Relaxed surfaces of MgAl2C2 (P-3m1)

Miller indices refer to the conventional cell with roughly a = 3.4 Å, c = 5.8 Å. A slab's termination, or an adsorbate's site, needn't be the most stable one. Unless it was free, the lattice is the bulk crystal's, which may come from another functional.

A (10-10) slab with CO added as an adsorbate (12 Al, 13 C, 6 Mg and 1 O atoms), relaxed in r2SCAN with the first 15 atoms held:
32
Lattice="6.6958 0 0 3.2977 5.8274 0 0 0 23.083" pbc="T T F"
Mg 9.672 5.644 6.24
C 4.486 0.543 7.046
Al 7.746 2.567 7.026
C 2.69 3.635 6.953
Al 6.041 5.456 7.124
Al 3.594 2.115 7.642
C 1.195 0.711 7.689
C 6.356 3.665 7.914
Al 8.22 4.754 8.06
Mg 5.888 1.458 8.792
Mg 4.106 4.376 8.948
Al 1.815 1.094 9.648
C 3.63 2.17 9.779
Al 6.728 3.893 9.879
C 8.664 4.988 9.962
C 5.481 5.215 10.746
Al 4.083 0.474 10.761
C 7.219 2.186 10.791
Al 2.408 3.296 10.843
Mg 6.702 0.018 11.58
Mg 4.979 2.884 11.882
C 4.462 0.696 12.706
Al 6.011 5.397 12.721
Al 7.65 2.554 12.772
C 2.806 3.515 12.757
C 1.429 0.814 13.74
C 6.571 3.839 13.698
Al 8.321 4.851 13.662
Al 3.421 1.967 13.898
C 0.516 0.289 14.455
O 9.599 5.595 15.064
Mg 5.368 3.139 15.23

A (10-10) slab with CO added as an adsorbate (12 Al, 13 C, 6 Mg and 1 O atoms), relaxed in r2SCAN with the first 15 atoms held:
32
Lattice="6.6958 0 0 3.2977 5.8274 0 0 0 23.083" pbc="T T F"
Mg 9.672 5.644 6.24
C 4.486 0.543 7.046
Al 7.746 2.567 7.026
C 2.69 3.635 6.953
Al 6.041 5.456 7.124
Al 3.594 2.115 7.642
C 1.195 0.711 7.689
C 6.356 3.665 7.914
Al 8.22 4.754 8.06
Mg 5.888 1.458 8.792
Mg 4.106 4.376 8.948
Al 1.815 1.094 9.648
C 3.63 2.17 9.779
Al 6.728 3.893 9.879
C 8.664 4.988 9.962
C 5.462 5.216 10.614
Al 4.094 0.467 10.703
C 7.23 2.194 10.783
Al 2.381 3.293 10.899
Mg 6.661 0.033 11.7
Mg 4.986 2.811 11.878
Al 5.896 5.4 12.498
C 4.43 0.668 12.671
Al 7.49 2.409 12.809
C 2.787 3.535 12.936
C 6.33 3.788 13.495
Al 8.051 4.766 13.54
C 1.319 0.67 13.554
Al 3.197 1.765 13.773
Mg 4.448 4.362 14.472
C 1.863 0.762 14.879
O 4.901 5.792 15.826

A (10-10) slab with CO added as an adsorbate (12 Al, 13 C, 6 Mg and 1 O atoms), relaxed in r2SCAN with the first 15 atoms held:
32
Lattice="6.6958 0 0 3.2977 5.8274 0 0 0 23.083" pbc="T T F"
Mg 9.672 5.644 6.24
C 4.486 0.543 7.046
Al 7.746 2.567 7.026
C 2.69 3.635 6.953
Al 6.041 5.456 7.124
Al 3.594 2.115 7.642
C 1.195 0.711 7.689
C 6.356 3.665 7.914
Al 8.22 4.754 8.06
Mg 5.888 1.458 8.792
Mg 4.106 4.376 8.948
Al 1.815 1.094 9.648
C 3.63 2.17 9.779
Al 6.728 3.893 9.879
C 8.664 4.988 9.962
C 5.467 5.213 10.606
Al 4.089 0.463 10.708
C 7.23 2.196 10.78
Al 2.38 3.297 10.899
Mg 6.674 0.008 11.709
Mg 4.959 2.811 11.873
Al 5.879 5.377 12.494
C 4.397 0.665 12.684
Al 7.445 2.398 12.795
C 2.822 3.572 12.936
C 1.334 0.697 13.513
C 6.326 3.775 13.501
Al 8.044 4.76 13.543
Al 3.117 1.767 13.711
Mg 4.463 4.304 14.495
C 1.629 0.492 14.906
O 2.571 1.285 15.406

A (10-10) slab with CO added as an adsorbate (12 Al, 13 C, 6 Mg and 1 O atoms), relaxed in r2SCAN with the first 15 atoms held:
32
Lattice="6.6958 0 0 3.2977 5.8274 0 0 0 23.083" pbc="T T F"
Mg 9.672 5.644 6.24
C 4.486 0.543 7.046
Al 7.746 2.567 7.026
C 2.69 3.635 6.953
Al 6.041 5.456 7.124
Al 3.594 2.115 7.642
C 1.195 0.711 7.689
C 6.356 3.665 7.914
Al 8.22 4.754 8.06
Mg 5.888 1.458 8.792
Mg 4.106 4.376 8.948
Al 1.815 1.094 9.648
C 3.63 2.17 9.779
Al 6.728 3.893 9.879
C 8.664 4.988 9.962
C 5.467 5.211 10.648
Al 4.107 0.473 10.728
C 7.244 2.209 10.838
Al 2.347 3.283 10.889
Mg 6.681 0.045 11.63
Mg 5.05 2.849 11.834
Al 5.885 5.441 12.555
C 4.613 0.717 12.661
C 2.978 3.535 12.752
Al 7.371 2.262 13.033
C 6.424 3.842 13.538
Al 8.063 4.889 13.652
C 1.621 0.779 13.773
Al 3.348 1.748 13.766
C 2.94 3.925 14.077
Mg 4.985 4.704 14.86
O 3.625 3.146 15

A (10-10) slab (12 Al, 12 C and 6 Mg atoms), relaxed in r2SCAN with the first 15 atoms held:
30
Lattice="6.6958 0 0 3.2977 5.8274 0 0 0 23.083" pbc="T T F"
Mg 9.672 5.644 6.24
C 4.486 0.543 7.046
Al 7.746 2.567 7.026
C 2.69 3.635 6.953
Al 6.041 5.456 7.124
Al 3.594 2.115 7.642
C 1.195 0.711 7.689
C 6.356 3.665 7.914
Al 8.22 4.754 8.06
Mg 5.888 1.458 8.792
Mg 4.106 4.376 8.948
Al 1.815 1.094 9.648
C 3.63 2.17 9.779
Al 6.728 3.893 9.879
C 8.664 4.988 9.962
C 5.476 5.21 10.621
Al 4.114 0.477 10.704
C 7.214 2.2 10.803
Al 2.333 3.277 10.934
Mg 3.337 5.822 11.634
Mg 4.955 2.91 11.793
Al 5.918 5.442 12.522
C 4.485 0.704 12.669
Al 7.252 2.257 12.938
C 2.949 3.657 12.895
C 6.355 3.826 13.536
Al 8.098 4.741 13.46
C 1.455 0.734 13.629
Al 3.096 1.801 13.559
Mg 4.467 4.554 14.343
